Relaxed structures from a DFT study of Zr(NEtMe)4 adsorbed on bare cubic TaN(100), distorted

They can include metastable forms and reference structures, such as a clean host or a free molecule. Learned potentials proposed many of the starting structures, and made any amorphous part.

A slab (12 C, 32 H, 52 N, 48 Ta and 1 Zr atoms), relaxed in r2SCAN+rVV10 with the first 32 atoms held:
145
Lattice="12.4087 0 0 0 12.4087 0 0 0 29" pbc="T T F"
N 0 0 5
N 3.102 0 5
N 6.204 0 5
N 9.306 0 5
Ta 1.551 1.551 5
Ta 4.653 1.551 5
Ta 7.755 1.551 5
Ta 10.858 1.551 5
N 0 3.102 5
N 3.102 3.102 5
N 6.204 3.102 5
N 9.306 3.102 5
Ta 1.551 4.653 5
Ta 4.653 4.653 5
Ta 7.755 4.653 5
Ta 10.858 4.653 5
N 0 6.204 5
N 3.102 6.204 5
N 6.204 6.204 5
N 9.306 6.204 5
Ta 1.551 7.755 5
Ta 4.653 7.755 5
Ta 7.755 7.755 5
Ta 10.858 7.755 5
N 0 9.306 5
N 3.102 9.306 5
N 6.204 9.306 5
N 9.306 9.306 5
Ta 1.551 10.858 5
Ta 4.653 10.858 5
Ta 7.755 10.858 5
Ta 10.858 10.858 5
N 4.658 1.364 7.148
N 10.848 1.366 7.122
N 1.61 1.72 7.094
N 7.782 1.716 7.099
Ta 3.327 3.078 7.139
N 1.624 4.475 7.094
N 7.796 4.48 7.105
N 4.626 4.84 7.103
N 10.832 4.827 7.135
N 4.635 7.567 7.138
N 10.841 7.561 7.135
N 1.577 7.925 7.101
N 7.801 7.912 7.094
Ta 3.272 9.304 7.126
Ta 9.489 9.304 7.142
N 1.588 10.69 7.102
N 7.804 10.686 7.086
N 4.638 11.035 7.13
N 10.84 11.043 7.126
Ta 0.139 0 7.202
Ta 6.34 0.02 7.236
Ta 9.119 0.008 7.154
Ta 9.467 3.095 7.154
Ta 12.342 3.102 7.193
Ta 0.131 6.193 7.188
Ta 2.91 6.217 7.153
Ta 6.354 6.183 7.215
Ta 9.116 6.19 7.172
Ta 6.119 9.301 7.204
Ta 12.322 9.308 7.212
Ta 2.934 12.407 7.168
Ta 6.157 3.092 7.272
Ta 1.421 1.624 9.214
Ta 11.002 1.652 9.218
Ta 1.423 4.586 9.203
Ta 4.745 4.583 9.195
Ta 11.008 4.554 9.234
Ta 1.447 7.821 9.214
Ta 4.783 7.863 9.238
Ta 7.634 7.862 9.214
Ta 10.989 7.85 9.233
Ta 4.778 10.717 9.235
Ta 1.447 10.783 9.218
Ta 7.649 10.751 9.203
Ta 10.993 10.751 9.233
N 3.086 0.007 9.311
N 3.093 3.112 9.341
N 3.082 6.198 9.307
N 9.306 6.202 9.289
N 9.317 12.387 9.253
Ta 4.749 1.637 9.404
Ta 7.696 1.575 9.357
N 9.36 3.116 9.396
Ta 7.656 4.614 9.402
N 3.116 9.296 9.429
N 9.335 9.3 9.432
N 6.154 6.235 9.517
N 6.154 12.352 9.501
N 12.385 6.21 9.571
N 12.384 12.397 9.559
N 0.023 3.11 9.949
N 0.022 9.304 9.906
N 6.21 9.303 9.98
N 6.086 3.239 10.094
H 10.224 1.034 11.495
H 3.471 4.343 11.483
H 7.127 11.738 11.541
N 8.113 1.184 11.626
H 2.408 2.01 11.558
H 9.105 7.102 11.647
N 4.508 1.695 11.718
H 9.753 4.635 11.688
N 7.659 4.73 11.735
H 8.883 11.643 11.702
H 9.62 2.675 11.819
H 5.412 12.194 11.938
C 9.455 1.624 12.033
Zr 6.591 2.691 12.048
H 3.656 12.172 11.978
H 5.628 5.249 12.055
H 6.692 6.626 12.065
C 7.988 12.179 12.053
C 3.254 2.296 12.215
C 4.542 0.337 12.288
C 8.972 5.048 12.342
C 3.251 3.797 12.406
C 6.629 5.574 12.363
C 9.274 6.525 12.56
H 2.26 4.126 12.733
H 10.327 6.638 12.828
H 9.643 1.442 13.095
H 3.006 1.836 13.179
H 3.974 4.104 13.164
H 9.085 4.541 13.312
H 4.562 0.367 13.385
H 8.675 6.958 13.362
H 6.679 5.513 13.458
C 7.819 11.954 13.551
H 7.649 10.89 13.732
H 6.963 0.102 13.938
H 8.336 2.724 14.038
N 6.227 2.74 14.122
H 8.704 12.246 14.117
H 4.229 2.466 14.607
C 7.523 2.838 14.766
C 5.163 2.727 15.104
H 4.774 4.864 15.17
H 7.7 3.803 15.263
H 7.669 2.043 15.515
H 5.354 1.926 15.839
C 4.969 4.041 15.862
H 4.122 3.965 16.547
H 5.848 4.301 16.454

A slab (12 C, 32 H, 52 N, 48 Ta and 1 Zr atoms), relaxed in r2SCAN+rVV10 with the first 32 atoms held:
145
Lattice="12.4087 0 0 0 12.4087 0 0 0 29" pbc="T T F"
N 0 0 5
N 3.102 0 5
N 6.204 0 5
N 9.306 0 5
Ta 1.551 1.551 5
Ta 4.653 1.551 5
Ta 7.755 1.551 5
Ta 10.858 1.551 5
N 0 3.102 5
N 3.102 3.102 5
N 6.204 3.102 5
N 9.306 3.102 5
Ta 1.551 4.653 5
Ta 4.653 4.653 5
Ta 7.755 4.653 5
Ta 10.858 4.653 5
N 0 6.204 5
N 3.102 6.204 5
N 6.204 6.204 5
N 9.306 6.204 5
Ta 1.551 7.755 5
Ta 4.653 7.755 5
Ta 7.755 7.755 5
Ta 10.858 7.755 5
N 0 9.306 5
N 3.102 9.306 5
N 6.204 9.306 5
N 9.306 9.306 5
Ta 1.551 10.858 5
Ta 4.653 10.858 5
Ta 7.755 10.858 5
Ta 10.858 10.858 5
N 4.485 1.372 7.095
N 10.694 1.375 7.078
N 1.593 1.773 7.126
N 7.796 1.774 7.124
N 1.501 4.438 7.134
N 7.7 4.422 7.093
N 4.819 4.828 7.086
N 10.996 4.832 7.089
Ta 0.241 6.202 7.143
Ta 3.101 6.196 7.147
N 4.821 7.567 7.083
N 10.993 7.591 7.096
N 1.502 7.972 7.114
N 7.714 7.976 7.144
N 1.605 10.628 7.114
N 7.784 10.638 7.123
N 4.49 11.033 7.09
N 10.684 11.028 7.084
Ta 9.032 12.407 7.14
Ta 12.405 12.406 7.146
Ta 6.201 0.001 7.153
Ta 6.03 3.031 7.161
Ta 12.235 3.048 7.195
Ta 3.256 3.158 7.167
Ta 9.479 3.179 7.193
Ta 6.511 6.221 7.162
Ta 9.325 6.223 7.215
Ta 3.264 9.244 7.174
Ta 9.444 9.217 7.229
Ta 6.039 9.363 7.177
Ta 12.233 9.376 7.17
Ta 2.826 12.407 7.15
Ta 7.599 1.442 9.209
Ta 1.411 1.45 9.22
Ta 4.743 1.46 9.206
Ta 10.957 1.458 9.203
Ta 4.536 4.734 9.194
Ta 7.849 4.711 9.17
Ta 1.721 4.756 9.214
Ta 1.709 7.64 9.193
Ta 4.525 7.66 9.193
Ta 1.421 10.977 9.201
Ta 4.748 10.959 9.203
Ta 7.603 10.976 9.21
Ta 10.971 10.989 9.2
N 6.2 6.186 9.335
Ta 10.797 7.738 9.348
N 0.036 9.272 9.313
N 3.059 0.006 9.425
N 9.25 0.006 9.401
N 3.083 3.037 9.414
N 9.268 3.004 9.37
N 0.029 3.161 9.385
N 6.208 3.162 9.407
Ta 10.772 4.71 9.377
N 0.063 6.181 9.371
Ta 7.84 7.645 9.404
N 6.202 9.246 9.38
N 3.079 9.37 9.398
N 9.264 9.435 9.39
N 6.16 0.003 9.939
N 12.4 -0.001 9.955
N 9.223 6.081 10.048
N 3.143 6.188 9.965
H 11.097 1.976 11.456
H 0.558 6.812 11.499
H 4.904 8.364 11.54
H 0.934 8.55 11.537
H 11.583 10.185 11.541
H 8.86 3.564 11.729
N 10.713 4.549 11.716
H 5.916 5.918 11.7
N 7.539 7.33 11.689
N 11.278 8.095 11.669
H 9.072 9.835 11.7
H 7.507 5.198 11.772
C 0.276 7.761 11.942
H 9.522 1.371 12.045
H 0.089 3.429 12.045
Zr 9.722 6.61 12.03
H 7.163 9.374 11.95
H 0.304 5.159 12.086
C 6.92 6.068 12.113
C 10.327 2.085 12.234
C 11.117 9.458 12.233
C 9.802 3.524 12.28
C 12.022 4.364 12.36
C 6.895 8.435 12.435
C 5.376 8.386 12.531
C 9.711 9.866 12.581
H 0.483 7.724 13.019
H 5.019 9.301 13.011
H 9.707 10.89 12.961
H 5.001 7.535 13.099
H 11.732 9.519 13.14
H 10.841 1.792 13.152
H 6.857 5.991 13.201
H 9.582 3.779 13.327
H 9.299 9.219 13.36
H 11.935 4.344 13.454
H 7.293 8.479 13.458
H 11.508 6.589 13.937
N 9.398 6.546 14.117
C 10.726 6.561 14.707
H 7.741 4.4 14.84
H 7.448 6.864 14.804
C 8.393 6.443 15.159
H 10.942 5.667 15.312
H 10.884 7.442 15.348
C 8.144 5.017 15.647
H 9.067 4.55 15.995
H 8.69 7.069 16.015
H 7.431 5.005 16.474

The free adsorbate (12 C, 32 H, 4 N and 1 Zr atoms), relaxed in r2SCAN+rVV10:
49
pbc="F F F"
Zr -0.064 -0.199 0.016
C 1.991 2.854 -2.046
C 2.15 1.906 -0.86
N 0.911 1.608 -0.167
C 0.385 2.728 0.589
H 1.305 2.431 -2.784
H 1.599 3.823 -1.736
H 2.954 3.028 -2.533
H 2.879 2.335 -0.152
H 2.582 0.963 -1.212
H -0.468 2.407 1.2
H 1.14 3.14 1.276
H 0.027 3.551 -0.044
C -2.702 0.013 3.124
C -1.786 -1.055 2.532
N -0.547 -0.534 1.985
C 0.412 -0.123 2.993
H -2.973 0.741 2.356
H -2.221 0.547 3.945
H -3.62 -0.434 3.512
H -1.562 -1.811 3.301
H -2.325 -1.575 1.733
H 0.046 0.693 3.631
H 1.333 0.233 2.518
H 0.687 -0.96 3.652
C -2.318 2.017 -1.596
C -2.669 0.56 -1.827
N -1.807 -0.339 -1.093
C -2.224 -1.721 -1.251
H -1.286 2.223 -1.887
H -2.426 2.277 -0.539
H -2.977 2.67 -2.171
H -3.718 0.387 -1.532
H -2.624 0.335 -2.907
H -1.549 -2.399 -0.714
H -2.223 -2.037 -2.306
H -3.237 -1.89 -0.858
C 3.39 -2.702 0.172
C 1.865 -2.773 0.128
N 1.244 -1.671 -0.577
C 1.474 -1.677 -2.008
H 3.797 -3.533 0.751
H 3.713 -1.767 0.636
H 3.824 -2.752 -0.827
H 1.477 -2.78 1.151
H 1.565 -3.731 -0.33
H 1.171 -2.629 -2.47
H 2.522 -1.493 -2.281
H 0.883 -0.886 -2.492

A slab (12 C, 32 H, 52 N, 48 Ta and 1 Zr atoms), relaxed in rev-vdW-DF2 with the first 32 atoms held:
145
Lattice="12.4534 0 0 0 12.4534 0 0 0 29.1044" pbc="T T F"
N 0 0 5.018
N 3.113 0 5.018
N 6.226 0 5.018
N 9.339 0 5.018
Ta 1.557 1.557 5.018
Ta 4.67 1.557 5.018
Ta 7.783 1.557 5.018
Ta 10.897 1.557 5.018
N 0 3.113 5.018
N 3.113 3.113 5.018
N 6.226 3.113 5.018
N 9.339 3.113 5.018
Ta 1.557 4.67 5.018
Ta 4.67 4.67 5.018
Ta 7.783 4.67 5.018
Ta 10.897 4.67 5.018
N 0 6.226 5.018
N 3.113 6.226 5.018
N 6.226 6.226 5.018
N 9.339 6.226 5.018
Ta 1.557 7.783 5.018
Ta 4.67 7.783 5.018
Ta 7.783 7.783 5.018
Ta 10.897 7.783 5.018
N 0 9.339 5.018
N 3.113 9.339 5.018
N 6.226 9.339 5.018
N 9.339 9.339 5.018
Ta 1.557 10.897 5.018
Ta 4.67 10.897 5.018
Ta 7.783 10.897 5.018
Ta 10.897 10.897 5.018
N 10.88 1.372 7.131
N 1.568 1.726 7.148
N 7.795 1.728 7.139
N 7.814 4.492 7.137
N 4.648 4.838 7.125
N 10.861 4.841 7.146
N 10.873 7.6 7.145
N 7.811 7.944 7.135
N 7.819 10.723 7.126
N 10.866 11.08 7.143
Ta 2.983 0.014 7.171
Ta 9.137 0.014 7.175
N 4.681 1.391 7.17
Ta 3.291 3.088 7.172
Ta 9.494 3.107 7.203
Ta 12.331 3.115 7.229
N 1.588 4.497 7.152
Ta 0.096 6.22 7.241
Ta 2.96 6.244 7.157
Ta 6.371 6.199 7.241
Ta 9.139 6.213 7.193
N 4.665 7.609 7.165
N 1.545 7.951 7.162
Ta 3.244 9.328 7.154
Ta 6.13 9.333 7.238
Ta 9.517 9.338 7.183
Ta 12.325 9.346 7.239
N 1.57 10.736 7.16
N 4.653 11.055 7.159
Ta 6.355 0.023 7.251
Ta 6.164 3.103 7.292
Ta 0.106 12.451 7.251
Ta 10.996 1.575 9.237
Ta 4.738 4.606 9.231
Ta 1.454 4.744 9.25
Ta 7.681 10.797 9.239
Ta 1.453 1.486 9.255
Ta 11.009 4.676 9.26
Ta 1.465 7.726 9.268
Ta 10.988 7.795 9.259
Ta 4.771 7.885 9.276
Ta 7.675 7.882 9.257
Ta 4.771 10.768 9.27
Ta 1.468 10.947 9.266
Ta 10.996 10.863 9.26
N 9.336 12.425 9.316
Ta 7.737 1.581 9.41
Ta 4.744 1.651 9.445
N 3.08 3.124 9.368
N 9.403 3.131 9.437
Ta 7.686 4.637 9.449
N 3.107 6.232 9.398
N 9.326 6.233 9.366
N 3.102 9.333 9.431
N 3.109 12.452 9.398
N 6.182 6.26 9.536
N 9.377 9.337 9.471
N 6.184 12.403 9.525
N 0.043 3.118 9.653
N 0.038 9.337 9.678
N 12.406 12.441 9.721
N 12.415 6.237 9.76
N 6.228 9.335 9.933
N 6.111 3.24 10.074
H 3.47 4.384 11.544
H 10.285 1.056 11.551
H 2.416 2.045 11.611
H 7.171 11.786 11.606
N 8.16 1.197 11.685
N 4.526 1.73 11.768
H 9.75 4.676 11.759
N 7.643 4.763 11.776
H 9.1 7.156 11.755
H 8.938 11.691 11.763
H 9.661 2.708 11.858
H 3.679 12.24 12.05
H 5.445 12.267 11.964
C 9.502 1.651 12.086
Zr 6.622 2.705 12.068
H 5.595 5.273 12.052
H 6.662 6.665 12.094
C 8.039 12.233 12.12
C 4.577 0.366 12.34
C 3.267 2.329 12.277
C 8.951 5.076 12.413
C 6.595 5.602 12.388
C 3.26 3.833 12.476
C 9.245 6.554 12.666
H 2.262 4.16 12.812
H 10.299 6.662 12.967
H 9.697 1.478 13.158
H 3.022 1.857 13.246
H 3.991 4.148 13.234
H 4.622 0.395 13.445
H 9.047 4.549 13.382
H 6.622 5.533 13.491
H 8.62 6.976 13.466
C 7.879 12.002 13.623
H 7.717 10.928 13.801
H 7.017 0.103 14.022
N 6.34 2.746 14.176
H 8.463 2.724 14.178
H 8.773 12.298 14.19
H 4.317 2.455 14.609
C 7.615 2.833 14.874
C 5.245 2.716 15.133
H 4.83 4.86 15.23
H 7.768 3.797 15.399
H 7.721 2.024 15.629
H 5.424 1.898 15.867
C 5.02 4.018 15.913
H 5.886 4.279 16.538
H 4.15 3.918 16.58

A slab (12 C, 32 H, 52 N, 48 Ta and 1 Zr atoms), relaxed in vdW-DF2 with the first 32 atoms held:
145
Lattice="12.7711 0 0 0 12.7711 0 0 0 29.8468" pbc="T T F"
N 0 0 5.146
N 3.193 0 5.146
N 6.385 0 5.146
N 9.578 0 5.146
Ta 1.596 1.596 5.146
Ta 4.789 1.596 5.146
Ta 7.981 1.596 5.146
Ta 11.175 1.596 5.146
N 0 3.193 5.146
N 3.193 3.193 5.146
N 6.385 3.193 5.146
N 9.578 3.193 5.146
Ta 1.596 4.789 5.146
Ta 4.789 4.789 5.146
Ta 7.981 4.789 5.146
Ta 11.175 4.789 5.146
N 0 6.385 5.146
N 3.193 6.385 5.146
N 6.385 6.385 5.146
N 9.578 6.385 5.146
Ta 1.596 7.981 5.146
Ta 4.789 7.981 5.146
Ta 7.981 7.981 5.146
Ta 11.175 7.981 5.146
N 0 9.578 5.146
N 3.193 9.578 5.146
N 6.385 9.578 5.146
N 9.578 9.578 5.146
Ta 1.596 11.175 5.146
Ta 4.789 11.175 5.146
Ta 7.981 11.175 5.146
Ta 11.175 11.175 5.146
N 1.673 1.766 7.307
N 8.028 1.766 7.314
Ta 3.449 3.15 7.337
Ta 9.756 3.188 7.349
N 1.697 4.602 7.309
N 8.032 4.604 7.322
N 4.756 4.969 7.324
N 8.056 8.136 7.305
N 1.649 8.156 7.321
Ta 3.395 9.573 7.322
Ta 9.792 9.582 7.333
N 1.667 11.005 7.322
N 8.047 10.998 7.296
Ta 3.02 0.001 7.406
Ta 9.376 0.012 7.397
N 4.803 1.403 7.388
N 11.16 1.406 7.356
Ta 12.724 3.197 7.427
N 11.146 4.966 7.367
Ta 0.131 6.375 7.401
Ta 2.984 6.394 7.378
Ta 6.538 6.357 7.428
Ta 9.372 6.357 7.418
N 4.763 7.777 7.371
N 11.147 7.783 7.372
Ta 6.313 9.563 7.437
N 4.775 11.357 7.361
N 11.151 11.367 7.363
Ta 0.142 12.764 7.412
Ta 6.519 0.03 7.469
Ta 6.366 3.173 7.53
Ta 12.71 9.582 7.451
Ta 1.464 1.688 9.503
Ta 11.373 1.718 9.51
Ta 1.452 4.712 9.495
Ta 4.899 4.694 9.489
Ta 11.352 4.66 9.536
N 3.168 6.369 9.537
N 9.553 6.361 9.541
Ta 1.476 8.068 9.518
Ta 4.944 8.092 9.539
Ta 7.839 8.103 9.506
Ta 11.348 8.106 9.543
Ta 4.948 11 9.538
Ta 7.861 11.049 9.484
Ta 11.344 11.044 9.547
Ta 1.475 11.083 9.525
N 9.563 12.751 9.514
N 3.175 0.016 9.555
N 3.199 3.196 9.596
Ta 7.93 1.62 9.684
Ta 4.92 1.682 9.745
N 9.657 3.198 9.653
Ta 7.867 4.746 9.747
N 3.221 9.562 9.664
N 9.62 9.565 9.66
N 6.328 6.411 9.791
N 12.741 6.391 9.825
N 6.326 12.697 9.795
N 12.748 12.758 9.819
N 0.042 3.202 10.286
N 0.036 9.579 10.268
N 6.402 9.567 10.311
N 6.213 3.369 10.507
H 3.572 4.443 11.877
H 10.454 1.027 11.973
N 8.328 1.256 12.049
H 2.55 2.106 12.01
H 7.258 12.199 12.017
N 4.661 1.739 12.147
H 9.526 7.192 12.078
H 9.007 12.022 12.113
H 9.91 2.696 12.197
H 9.959 4.671 12.177
N 7.854 4.894 12.158
H 5.448 12.522 12.338
H 5.841 5.566 12.437
H 3.697 12.613 12.446
C 9.707 1.667 12.467
Zr 6.787 2.796 12.477
H 7.005 6.869 12.464
C 8.15 12.594 12.496
C 4.629 0.352 12.722
C 3.397 2.392 12.655
C 3.41 3.916 12.818
C 9.198 5.148 12.801
C 6.849 5.828 12.764
C 9.606 6.622 13.005
H 2.438 4.243 13.202
H 10.652 6.653 13.324
H 9.858 1.55 13.543
H 4.171 4.245 13.528
H 3.161 1.96 13.635
H 4.692 0.375 13.817
H 9.241 4.659 13.783
H 9.008 7.116 13.773
H 6.878 5.773 13.859
C 8.035 12.353 14.016
H 7.851 11.288 14.182
H 7.206 0.145 14.448
N 6.546 2.866 14.619
H 8.949 12.617 14.551
H 8.678 2.808 14.7
H 4.506 2.594 15.033
C 7.82 2.92 15.367
C 5.414 2.872 15.565
H 4.995 5.023 15.578
H 7.964 3.868 15.904
H 7.881 2.106 16.107
H 5.577 2.09 16.326
C 5.169 4.215 16.294
H 4.289 4.137 16.94
H 6.016 4.497 16.923

A slab (48 N and 48 Ta atoms), relaxed in rev-vdW-DF2 with the first 32 atoms held:
96
Lattice="12.4534 0 0 0 12.4534 0 0 0 29.1044" pbc="T T F"
N 0 0 5.018
N 3.113 0 5.018
N 6.226 0 5.018
N 9.339 0 5.018
Ta 1.557 1.557 5.018
Ta 4.67 1.557 5.018
Ta 7.783 1.557 5.018
Ta 10.897 1.557 5.018
N 0 3.113 5.018
N 3.113 3.113 5.018
N 6.226 3.113 5.018
N 9.339 3.113 5.018
Ta 1.557 4.67 5.018
Ta 4.67 4.67 5.018
Ta 7.783 4.67 5.018
Ta 10.897 4.67 5.018
N 0 6.226 5.018
N 3.113 6.226 5.018
N 6.226 6.226 5.018
N 9.339 6.226 5.018
Ta 1.557 7.783 5.018
Ta 4.67 7.783 5.018
Ta 7.783 7.783 5.018
Ta 10.897 7.783 5.018
N 0 9.339 5.018
N 3.113 9.339 5.018
N 6.226 9.339 5.018
N 9.339 9.339 5.018
Ta 1.557 10.897 5.018
Ta 4.67 10.897 5.018
Ta 7.783 10.897 5.018
Ta 10.897 10.897 5.018
N 10.871 1.375 7.149
N 7.808 1.738 7.148
N 7.809 4.488 7.148
N 10.87 4.852 7.149
N 10.871 7.602 7.149
N 7.809 7.965 7.149
N 7.809 10.715 7.149
N 10.871 11.078 7.149
Ta 2.971 0 7.161
Ta 6.357 -0.001 7.239
Ta 9.156 0 7.178
N 4.662 1.388 7.165
N 1.565 1.725 7.165
Ta 3.256 3.113 7.161
Ta 9.525 3.113 7.178
Ta 12.323 3.114 7.238
N 1.566 4.502 7.165
N 4.661 4.838 7.166
Ta 2.971 6.227 7.161
Ta 6.357 6.226 7.239
Ta 9.156 6.227 7.178
N 4.662 7.615 7.165
N 1.565 7.952 7.165
Ta 3.255 9.339 7.161
Ta 9.525 9.34 7.178
Ta 12.322 9.34 7.238
N 1.566 10.728 7.165
N 4.66 11.065 7.165
Ta 0.102 -0.001 7.26
Ta 6.124 3.114 7.26
Ta 0.102 6.226 7.26
Ta 6.124 9.34 7.26
Ta 1.461 1.475 9.275
Ta 10.983 1.539 9.264
Ta 4.766 1.637 9.274
Ta 7.698 1.571 9.264
Ta 4.766 4.59 9.275
Ta 7.698 4.655 9.264
Ta 10.983 4.689 9.264
Ta 1.461 4.751 9.275
Ta 1.461 7.702 9.275
Ta 7.698 7.798 9.264
Ta 10.983 7.765 9.264
Ta 4.766 7.863 9.274
Ta 4.766 10.816 9.274
Ta 7.698 10.881 9.264
Ta 10.983 10.915 9.264
Ta 1.461 10.978 9.275
N 3.114 0 9.412
N 9.31 0 9.431
N 3.113 3.113 9.411
N 9.371 3.113 9.428
N 3.115 6.227 9.412
N 9.31 6.227 9.431
N 3.113 9.34 9.411
N 9.371 9.34 9.428
N 6.197 -0.001 9.619
N 0.03 3.114 9.616
N 6.197 6.227 9.62
N 0.03 9.34 9.616
N 12.415 0 9.779
N 6.267 3.114 9.774
N 12.415 6.227 9.78
N 6.267 9.34 9.775

A slab (48 N and 48 Ta atoms), relaxed in vdW-DF2 with the first 32 atoms held:
96
Lattice="12.7711 0 0 0 12.7711 0 0 0 29.8468" pbc="T T F"
N 0 0 5.146
N 3.193 0 5.146
N 6.385 0 5.146
N 9.578 0 5.146
Ta 1.596 1.596 5.146
Ta 4.789 1.596 5.146
Ta 7.981 1.596 5.146
Ta 11.175 1.596 5.146
N 0 3.193 5.146
N 3.193 3.193 5.146
N 6.385 3.193 5.146
N 9.578 3.193 5.146
Ta 1.596 4.789 5.146
Ta 4.789 4.789 5.146
Ta 7.981 4.789 5.146
Ta 11.175 4.789 5.146
N 0 6.385 5.146
N 3.193 6.385 5.146
N 6.385 6.385 5.146
N 9.578 6.385 5.146
Ta 1.596 7.981 5.146
Ta 4.789 7.981 5.146
Ta 7.981 7.981 5.146
Ta 11.175 7.981 5.146
N 0 9.578 5.146
N 3.193 9.578 5.146
N 6.385 9.578 5.146
N 9.578 9.578 5.146
Ta 1.596 11.175 5.146
Ta 4.789 11.175 5.146
Ta 7.981 11.175 5.146
Ta 11.175 11.175 5.146
N 1.671 1.781 7.323
N 8.054 1.783 7.322
Ta 3.417 3.199 7.322
Ta 9.802 3.197 7.322
N 1.667 4.61 7.323
N 8.053 4.611 7.324
N 1.672 8.168 7.322
N 8.056 8.168 7.322
Ta 3.418 9.586 7.323
Ta 9.804 9.582 7.322
N 1.668 10.997 7.323
N 8.054 10.996 7.323
Ta 0.138 0.004 7.421
Ta 3 0.003 7.392
Ta 6.524 0.004 7.424
Ta 9.383 0.003 7.392
N 4.77 1.407 7.375
N 11.154 1.406 7.375
N 4.772 4.989 7.377
N 11.157 4.987 7.378
Ta 0.138 6.389 7.423
Ta 2.998 6.387 7.392
Ta 6.524 6.39 7.422
Ta 9.385 6.388 7.391
N 4.767 7.793 7.373
N 11.155 7.791 7.375
N 4.774 11.376 7.378
N 11.156 11.374 7.377
Ta 6.327 3.197 7.453
Ta 12.714 3.195 7.452
Ta 6.329 9.582 7.451
Ta 12.715 9.581 7.452
Ta 1.482 1.669 9.521
Ta 7.868 1.665 9.52
Ta 1.483 4.722 9.521
Ta 7.868 4.723 9.521
Ta 1.482 8.051 9.52
Ta 7.867 8.052 9.52
Ta 1.482 11.106 9.521
Ta 7.869 11.107 9.521
N 3.161 0.004 9.555
N 9.546 0.002 9.556
Ta 4.958 1.722 9.555
Ta 11.345 1.725 9.554
N 3.238 3.196 9.643
N 9.625 3.196 9.641
Ta 4.961 4.665 9.555
Ta 11.348 4.666 9.556
N 3.159 6.39 9.555
N 9.543 6.388 9.555
Ta 4.958 8.109 9.553
Ta 11.344 8.111 9.554
N 3.238 9.582 9.642
N 9.624 9.582 9.642
Ta 4.961 11.053 9.555
Ta 11.346 11.054 9.554
N 6.354 0.002 9.838
N 12.74 0.003 9.836
N 6.353 6.387 9.836
N 12.738 6.389 9.837
N 0.053 3.194 10.247
N 6.439 3.192 10.243
N 0.052 9.579 10.245
N 6.438 9.579 10.246
